Relaxed structures: P-4m2 Ga2AsP(100) [zincblende (110)] on Fm-3m K2Se(111)

5 cells of Ga2AsP(100) on 4 of K2Se(111), with [001] along [10-1]; the film is strained by −2.9% and −4.4% in the plane and +2.1% along its normal. The learned potential PET-MAD placed the film on the substrate, for up to three pairs of terminations. DFT then relaxed up to 6 Å on each side of the interface, with the rest of the substrate held and the rest of the film rigid, and the same atoms of each slab alone.

The interface (30 As, 60 Ga, 40 K, 30 P and 20 Se atoms), relaxed in r2SCAN+rVV10:
180
Lattice="5.3996 0 0 0 18.7046 0 0 0 60.48" pbc="T T F"
K 2.698 1.564 7.661
K 5.398 6.24 7.661
K 2.698 10.916 7.661
K 5.398 15.592 7.661
Se 0 3.121 8.737
Se 2.7 7.797 8.737
Se 0 12.473 8.737
Se 2.7 17.149 8.737
K 0.006 0.008 9.868
K 2.705 4.685 9.868
K 0.006 9.361 9.868
K 2.705 14.037 9.868
K 0 3.117 12.056
K 2.7 7.794 12.056
K 0 12.47 12.056
K 2.7 17.146 12.056
Se 0 0 13.158
Se 2.7 4.676 13.158
Se 0 9.352 13.158
Se 2.7 14.028 13.158
K 2.7 1.559 14.261
K 0 6.235 14.261
K 2.7 10.911 14.261
K 0 15.587 14.261
K 0 0 16.465
K 2.7 4.676 16.465
K 0 9.352 16.465
K 2.7 14.028 16.465
Se 2.7 1.559 17.567
Se 0 6.235 17.567
Se 2.7 10.911 17.567
Se 0 15.587 17.567
K 0 3.117 18.669
K 2.7 7.794 18.669
K 0 12.47 18.669
K 2.7 17.146 18.669
K 2.7 1.559 20.874
K 0 6.235 20.874
K 2.7 10.911 20.874
K 0 15.587 20.874
Se 0 3.117 21.976
Se 2.7 7.794 21.976
Se 0 12.47 21.976
Se 2.7 17.146 21.976
K 5.383 0.016 23.083
K 2.709 4.678 23.108
K 5.384 9.353 23.093
K 2.703 14.024 23.09
K 0.009 3.127 25.314
K 2.658 7.84 25.314
K 5.383 12.434 25.294
K 2.658 17.194 25.291
Se 5.3 0.023 26.421
Se 2.76 4.689 26.427
Se 5.286 9.404 26.439
Se 2.739 14.016 26.411
K 0.048 15.572 27.246
K 0.09 6.277 27.427
K 2.571 1.58 27.614
K 2.517 10.979 27.649
P 0.144 1.042 30.259
P 0.17 8.484 30.28
P 0.137 12.237 30.266
P 0.167 4.771 30.366
P 0.153 15.99 30.373
Ga 4.317 14.108 30.795
Ga 4.359 17.875 30.831
Ga 4.378 2.906 30.893
Ga 4.375 6.64 30.926
Ga 4.395 10.35 30.862
Ga 1.142 1.039 32.437
Ga 1.162 12.244 32.424
As 2.649 2.885 32.527
Ga 1.2 4.77 32.485
Ga 1.16 8.495 32.451
As 2.645 10.368 32.495
As 2.647 14.105 32.504
Ga 1.192 15.986 32.487
As 2.64 17.881 32.498
As 2.654 6.647 32.554
P 5.368 1.022 34.502
Ga 4.004 2.889 34.53
P 5.367 4.762 34.51
Ga 4.016 6.642 34.543
P 5.368 8.516 34.506
Ga 3.992 10.379 34.517
P 5.371 12.241 34.488
Ga 4.001 14.107 34.516
P 5.356 15.989 34.505
Ga 3.992 17.865 34.514
Ga 1.202 1.032 36.51
As 2.649 2.9 36.511
Ga 1.202 4.772 36.51
As 2.649 6.641 36.511
Ga 1.202 8.513 36.51
As 2.649 10.382 36.511
Ga 1.202 12.254 36.51
As 2.649 14.122 36.511
Ga 1.202 15.995 36.51
As 2.649 17.863 36.511
P 5.348 1.012 38.506
Ga 3.991 2.879 38.508
P 5.348 4.753 38.506
Ga 3.991 6.62 38.508
P 5.348 8.494 38.506
Ga 3.991 10.361 38.508
P 5.348 12.235 38.506
Ga 3.991 14.102 38.508
P 5.348 15.976 38.506
Ga 3.991 17.843 38.508
Ga 1.202 1.032 40.504
As 2.649 2.9 40.504
Ga 1.202 4.772 40.504
As 2.649 6.641 40.504
Ga 1.202 8.513 40.504
As 2.649 10.382 40.504
Ga 1.202 12.254 40.504
As 2.649 14.122 40.504
Ga 1.202 15.995 40.504
As 2.649 17.863 40.504
P 5.348 1.012 42.5
Ga 3.991 2.879 42.502
P 5.348 4.753 42.5
Ga 3.991 6.62 42.502
P 5.348 8.494 42.5
Ga 3.991 10.361 42.502
P 5.348 12.235 42.5
Ga 3.991 14.102 42.502
P 5.348 15.976 42.5
Ga 3.991 17.843 42.502
Ga 1.202 1.032 44.498
As 2.649 2.9 44.498
Ga 1.202 4.772 44.498
As 2.649 6.641 44.498
Ga 1.202 8.513 44.498
As 2.649 10.382 44.498
Ga 1.202 12.254 44.498
As 2.649 14.122 44.498
Ga 1.202 15.995 44.498
As 2.649 17.863 44.498
P 5.348 1.012 46.494
Ga 3.991 2.879 46.495
P 5.348 4.753 46.494
Ga 3.991 6.62 46.495
P 5.348 8.494 46.494
Ga 3.991 10.361 46.495
P 5.348 12.235 46.494
Ga 3.991 14.102 46.495
P 5.348 15.976 46.494
Ga 3.991 17.843 46.495
Ga 1.225 1.012 48.452
As 2.686 2.883 48.526
Ga 1.225 4.753 48.452
As 2.686 6.624 48.526
Ga 1.225 8.494 48.452
As 2.686 10.364 48.526
Ga 1.225 12.235 48.452
As 2.686 14.105 48.526
Ga 1.225 15.976 48.452
As 2.686 17.846 48.526
P 5.354 1.01 50.429
P 5.354 4.75 50.429
P 5.354 8.491 50.429
P 5.354 12.232 50.429
P 5.354 15.973 50.429
Ga 3.988 2.88 50.616
Ga 3.988 6.62 50.616
Ga 3.988 10.361 50.616
Ga 3.988 14.102 50.616
Ga 3.988 17.843 50.616
Ga 1.632 1.012 52.022
Ga 1.632 4.753 52.022
Ga 1.632 8.494 52.022
Ga 1.632 12.235 52.022
Ga 1.632 15.976 52.022
As 2.846 2.883 52.801
As 2.846 6.624 52.801
As 2.846 10.365 52.801
As 2.846 14.106 52.801
As 2.846 17.847 52.801

The strained slab of P-4m2 Ga2AsP(100) [zincblende (110)] alone (30 As, 60 Ga and 30 P atoms), relaxed in r2SCAN+rVV10:
120
Lattice="5.3996 0 0 0 18.7046 0 0 0 35.84" pbc="T T F"
P 0.144 1.028 6.668
P 0.144 4.768 6.668
P 0.143 8.509 6.669
P 0.144 12.251 6.668
P 0.143 15.991 6.668
Ga 4.365 2.898 7.244
Ga 4.365 6.639 7.245
Ga 4.365 10.381 7.244
Ga 4.365 14.12 7.244
Ga 4.365 17.862 7.245
Ga 1.166 1.029 8.809
Ga 1.166 4.77 8.809
Ga 1.166 8.511 8.81
Ga 1.167 12.251 8.809
Ga 1.166 15.992 8.81
As 2.637 2.899 8.884
As 2.637 6.64 8.884
As 2.637 10.381 8.884
As 2.637 14.122 8.884
As 2.637 17.863 8.884
P 5.359 1.028 10.858
Ga 3.994 2.898 10.886
P 5.359 4.769 10.858
Ga 3.994 6.639 10.886
P 5.358 8.51 10.858
Ga 3.994 10.38 10.886
P 5.359 12.251 10.858
Ga 3.994 14.12 10.886
P 5.358 15.991 10.858
Ga 3.994 17.862 10.886
Ga 1.194 1.033 12.868
As 2.642 2.901 12.868
Ga 1.194 4.774 12.868
As 2.642 6.643 12.868
Ga 1.194 8.515 12.868
As 2.642 10.383 12.868
Ga 1.194 12.256 12.868
As 2.642 14.124 12.868
Ga 1.194 15.997 12.868
As 2.642 17.865 12.868
P 5.341 1.014 14.864
Ga 3.984 2.881 14.865
P 5.341 4.755 14.864
Ga 3.984 6.622 14.865
P 5.341 8.496 14.864
Ga 3.984 10.363 14.865
P 5.341 12.237 14.864
Ga 3.984 14.104 14.865
P 5.341 15.977 14.864
Ga 3.984 17.844 14.865
Ga 1.194 1.033 16.862
As 2.642 2.901 16.862
Ga 1.194 4.774 16.862
As 2.642 6.643 16.862
Ga 1.194 8.515 16.862
As 2.642 10.383 16.862
Ga 1.194 12.256 16.862
As 2.642 14.124 16.862
Ga 1.194 15.997 16.862
As 2.642 17.865 16.862
P 5.341 1.014 18.858
Ga 3.984 2.881 18.859
P 5.341 4.755 18.858
Ga 3.984 6.622 18.859
P 5.341 8.496 18.858
Ga 3.984 10.363 18.859
P 5.341 12.237 18.858
Ga 3.984 14.104 18.859
P 5.341 15.977 18.858
Ga 3.984 17.844 18.859
Ga 1.194 1.033 20.855
As 2.642 2.901 20.856
Ga 1.194 4.774 20.855
As 2.642 6.643 20.856
Ga 1.194 8.515 20.855
As 2.642 10.383 20.856
Ga 1.194 12.256 20.855
As 2.642 14.124 20.856
Ga 1.194 15.997 20.855
As 2.642 17.865 20.856
P 5.341 1.014 22.852
Ga 3.984 2.881 22.853
P 5.341 4.755 22.852
Ga 3.984 6.622 22.853
P 5.341 8.496 22.852
Ga 3.984 10.363 22.853
P 5.341 12.237 22.852
Ga 3.984 14.104 22.853
P 5.341 15.977 22.852
Ga 3.984 17.844 22.853
Ga 1.218 1.014 24.81
Ga 1.218 4.755 24.81
Ga 1.218 8.496 24.81
Ga 1.218 12.236 24.81
Ga 1.218 15.977 24.81
As 2.679 2.885 24.884
As 2.679 6.625 24.884
As 2.679 10.366 24.884
As 2.679 14.107 24.884
As 2.679 17.848 24.884
P 5.347 1.011 26.787
P 5.347 4.752 26.787
P 5.347 8.493 26.787
P 5.347 12.234 26.787
P 5.347 15.975 26.787
Ga 3.981 2.881 26.974
Ga 3.981 6.622 26.974
Ga 3.981 10.363 26.974
Ga 3.981 14.104 26.974
Ga 3.981 17.845 26.974
Ga 1.625 1.014 28.38
Ga 1.625 4.755 28.38
Ga 1.625 8.496 28.38
Ga 1.625 12.237 28.38
Ga 1.625 15.977 28.38
As 2.838 2.885 29.159
As 2.838 6.626 29.159
As 2.838 10.367 29.159
As 2.838 14.108 29.159
As 2.838 17.849 29.159

The interface (30 As, 60 Ga, 40 K, 30 P and 20 Se atoms), relaxed in r2SCAN+rVV10:
180
Lattice="5.3996 0 0 0 18.7046 0 0 0 60.48" pbc="T T F"
K 2.698 1.564 7.632
K 5.398 6.24 7.632
K 2.698 10.916 7.632
K 5.398 15.592 7.632
Se 0 3.121 8.708
Se 2.7 7.797 8.708
Se 0 12.473 8.708
Se 2.7 17.149 8.708
K 0.006 0.008 9.839
K 2.705 4.685 9.839
K 0.006 9.361 9.839
K 2.705 14.037 9.839
K 0 3.117 12.027
K 2.7 7.794 12.027
K 0 12.47 12.027
K 2.7 17.146 12.027
Se 0 0 13.129
Se 2.7 4.676 13.129
Se 0 9.352 13.129
Se 2.7 14.028 13.129
K 2.7 1.559 14.231
K 0 6.235 14.231
K 2.7 10.911 14.231
K 0 15.587 14.231
K 0 0 16.436
K 2.7 4.676 16.436
K 0 9.352 16.436
K 2.7 14.028 16.436
Se 2.7 1.559 17.538
Se 0 6.235 17.538
Se 2.7 10.911 17.538
Se 0 15.587 17.538
K 0 3.117 18.64
K 2.7 7.794 18.64
K 0 12.47 18.64
K 2.7 17.146 18.64
K 2.7 1.559 20.844
K 0 6.235 20.844
K 2.7 10.911 20.844
K 0 15.587 20.844
Se 0 3.117 21.947
Se 2.7 7.794 21.947
Se 0 12.47 21.947
Se 2.7 17.146 21.947
K 0.004 18.698 23.048
K 2.691 4.687 23.058
K 0.008 9.354 23.067
K 2.695 14.02 23.074
K 5.375 3.163 25.265
K 2.72 7.788 25.266
K 5.389 12.484 25.293
K 2.7 17.086 25.256
Se 0.021 18.671 26.336
Se 2.649 4.703 26.413
Se 0.053 9.344 26.372
Se 2.655 14.031 26.438
K 2.715 1.53 27.212
K 2.767 10.875 27.412
K 5.341 6.271 27.59
K 5.34 15.616 27.581
As 3.074 5.188 30.276
As 3.111 12.667 30.339
As 3.063 16.406 30.311
As 3.123 1.454 30.431
As 3.112 8.916 30.36
Ga 1.877 3.333 31.126
Ga 1.9 10.794 31.15
Ga 1.873 14.523 31.103
Ga 1.857 18.284 31.101
Ga 1.902 7.05 31.151
Ga 4.192 5.2 32.517
Ga 4.252 8.926 32.546
Ga 4.226 12.649 32.547
Ga 4.211 16.406 32.52
Ga 4.26 1.452 32.594
P 0.202 3.345 32.718
P 0.207 7.044 32.718
P 0.219 10.797 32.729
P 0.196 14.533 32.699
P 0.204 18.266 32.714
As 2.926 1.448 34.639
As 2.944 5.19 34.631
As 2.944 8.923 34.626
As 2.937 12.672 34.631
As 2.941 16.402 34.621
Ga 1.469 3.331 34.706
Ga 1.47 7.054 34.708
Ga 1.48 10.796 34.714
Ga 1.462 14.54 34.696
Ga 1.472 18.268 34.703
Ga 4.246 1.438 36.669
P 0.203 3.312 36.668
Ga 4.246 5.179 36.669
P 0.203 7.053 36.668
Ga 4.246 8.919 36.669
P 0.203 10.793 36.668
Ga 4.246 12.66 36.669
P 0.203 14.534 36.668
Ga 4.246 16.401 36.669
P 0.203 18.275 36.668
As 2.904 1.458 38.666
Ga 1.456 3.331 38.666
As 2.904 5.199 38.666
Ga 1.456 7.072 38.666
As 2.904 8.94 38.666
Ga 1.456 10.813 38.666
As 2.904 12.681 38.666
Ga 1.456 14.554 38.666
As 2.904 16.422 38.666
Ga 1.456 18.295 38.666
Ga 4.246 1.438 40.663
P 0.203 3.312 40.662
Ga 4.246 5.179 40.663
P 0.203 7.053 40.662
Ga 4.246 8.919 40.663
P 0.203 10.793 40.662
Ga 4.246 12.66 40.663
P 0.203 14.534 40.662
Ga 4.246 16.401 40.663
P 0.203 18.275 40.662
As 2.904 1.458 42.66
Ga 1.456 3.331 42.66
As 2.904 5.199 42.66
Ga 1.456 7.072 42.66
As 2.904 8.94 42.66
Ga 1.456 10.813 42.66
As 2.904 12.681 42.66
Ga 1.456 14.554 42.66
As 2.904 16.422 42.66
Ga 1.456 18.295 42.66
Ga 4.246 1.438 44.657
P 0.203 3.312 44.656
Ga 4.246 5.179 44.657
P 0.203 7.053 44.656
Ga 4.246 8.919 44.657
P 0.203 10.793 44.656
Ga 4.246 12.66 44.657
P 0.203 14.534 44.656
Ga 4.246 16.401 44.657
P 0.203 18.275 44.656
As 2.904 1.458 46.653
Ga 1.456 3.331 46.653
As 2.904 5.199 46.653
Ga 1.456 7.072 46.653
As 2.904 8.94 46.653
Ga 1.456 10.813 46.653
As 2.904 12.681 46.653
Ga 1.456 14.554 46.653
As 2.904 16.422 46.653
Ga 1.456 18.295 46.653
Ga 4.258 1.45 48.634
Ga 4.258 5.191 48.634
Ga 4.258 8.932 48.634
Ga 4.258 12.673 48.634
Ga 4.258 16.414 48.634
P 0.222 3.321 48.657
P 0.222 7.062 48.657
P 0.222 10.803 48.657
P 0.222 14.544 48.657
P 0.222 18.285 48.657
As 2.901 1.449 50.631
As 2.901 5.19 50.631
As 2.901 8.931 50.631
As 2.901 12.672 50.631
As 2.901 16.413 50.631
Ga 1.44 3.319 50.706
Ga 1.44 7.06 50.706
Ga 1.44 10.801 50.706
Ga 1.44 14.542 50.706
Ga 1.44 18.283 50.706
Ga 4.624 1.451 52.27
Ga 4.624 5.192 52.27
Ga 4.624 8.933 52.27
Ga 4.624 12.674 52.27
Ga 4.624 16.415 52.27
P 0.4 3.321 52.84
P 0.4 7.062 52.84
P 0.4 10.803 52.84
P 0.4 14.544 52.84
P 0.4 18.285 52.84

The strained slab of P-4m2 Ga2AsP(100) [zincblende (110)] alone (30 As, 60 Ga and 30 P atoms), relaxed in r2SCAN+rVV10:
120
Lattice="5.3996 0 0 0 18.7046 0 0 0 35.84" pbc="T T F"
As 3.095 1.44 6.673
As 3.095 5.181 6.673
As 3.095 8.922 6.672
As 3.095 12.663 6.672
As 3.095 16.404 6.672
Ga 1.882 3.311 7.457
Ga 1.882 7.052 7.456
Ga 1.882 10.793 7.456
Ga 1.882 14.534 7.456
Ga 1.882 18.274 7.457
Ga 4.229 1.441 8.863
Ga 4.229 5.182 8.863
Ga 4.229 8.923 8.863
Ga 4.229 12.664 8.863
Ga 4.23 16.405 8.862
P 0.201 3.312 9.042
P 0.201 7.053 9.042
P 0.201 10.794 9.042
P 0.202 14.534 9.042
P 0.202 18.275 9.042
As 2.935 1.442 10.948
As 2.935 5.183 10.948
As 2.936 8.924 10.948
As 2.935 12.665 10.948
As 2.936 16.405 10.948
Ga 1.468 3.313 11.027
Ga 1.468 7.054 11.027
Ga 1.468 10.794 11.027
Ga 1.468 14.535 11.027
Ga 1.468 18.276 11.027
Ga 4.242 1.434 12.988
P 0.199 3.308 12.987
Ga 4.242 5.174 12.988
P 0.199 7.048 12.987
Ga 4.242 8.915 12.988
P 0.199 10.789 12.987
Ga 4.242 12.656 12.988
P 0.199 14.53 12.987
Ga 4.242 16.397 12.988
P 0.199 18.271 12.987
As 2.9 1.454 14.985
Ga 1.452 3.327 14.985
As 2.9 5.195 14.985
Ga 1.452 7.068 14.985
As 2.9 8.936 14.985
Ga 1.452 10.809 14.985
As 2.9 12.677 14.985
Ga 1.452 14.55 14.985
As 2.9 16.418 14.985
Ga 1.452 18.291 14.985
Ga 4.242 1.434 16.982
P 0.199 3.308 16.98
Ga 4.242 5.174 16.982
P 0.199 7.048 16.98
Ga 4.242 8.915 16.982
P 0.199 10.789 16.98
Ga 4.242 12.656 16.982
P 0.199 14.53 16.98
Ga 4.242 16.397 16.982
P 0.199 18.271 16.98
As 2.9 1.454 18.978
Ga 1.452 3.327 18.978
As 2.9 5.195 18.978
Ga 1.452 7.068 18.978
As 2.9 8.936 18.978
Ga 1.452 10.809 18.978
As 2.9 12.677 18.978
Ga 1.452 14.55 18.978
As 2.9 16.418 18.978
Ga 1.452 18.291 18.978
Ga 4.242 1.434 20.976
P 0.199 3.308 20.974
Ga 4.242 5.174 20.976
P 0.199 7.048 20.974
Ga 4.242 8.915 20.976
P 0.199 10.789 20.974
Ga 4.242 12.656 20.976
P 0.199 14.53 20.974
Ga 4.242 16.397 20.976
P 0.199 18.271 20.974
As 2.9 1.454 22.972
Ga 1.452 3.327 22.972
As 2.9 5.195 22.972
Ga 1.452 7.068 22.972
As 2.9 8.936 22.972
Ga 1.452 10.809 22.972
As 2.9 12.677 22.972
Ga 1.452 14.55 22.972
As 2.9 16.418 22.972
Ga 1.452 18.291 22.972
Ga 4.255 1.446 24.952
P 0.218 3.317 24.976
Ga 4.255 5.187 24.952
P 0.218 7.058 24.976
Ga 4.255 8.928 24.952
P 0.218 10.799 24.976
Ga 4.255 12.669 24.952
P 0.218 14.54 24.976
Ga 4.255 16.41 24.952
P 0.218 18.281 24.976
As 2.897 1.445 26.949
As 2.897 5.186 26.949
As 2.897 8.927 26.949
As 2.897 12.668 26.949
As 2.897 16.409 26.949
Ga 1.436 3.315 27.025
Ga 1.436 7.056 27.025
Ga 1.436 10.797 27.025
Ga 1.436 14.538 27.025
Ga 1.436 18.279 27.025
Ga 4.62 1.447 28.588
Ga 4.62 5.188 28.588
Ga 4.62 8.929 28.588
Ga 4.62 12.67 28.588
Ga 4.62 16.411 28.588
P 0.397 3.317 29.159
P 0.397 7.058 29.159
P 0.397 10.799 29.159
P 0.397 14.54 29.159
P 0.397 18.281 29.159
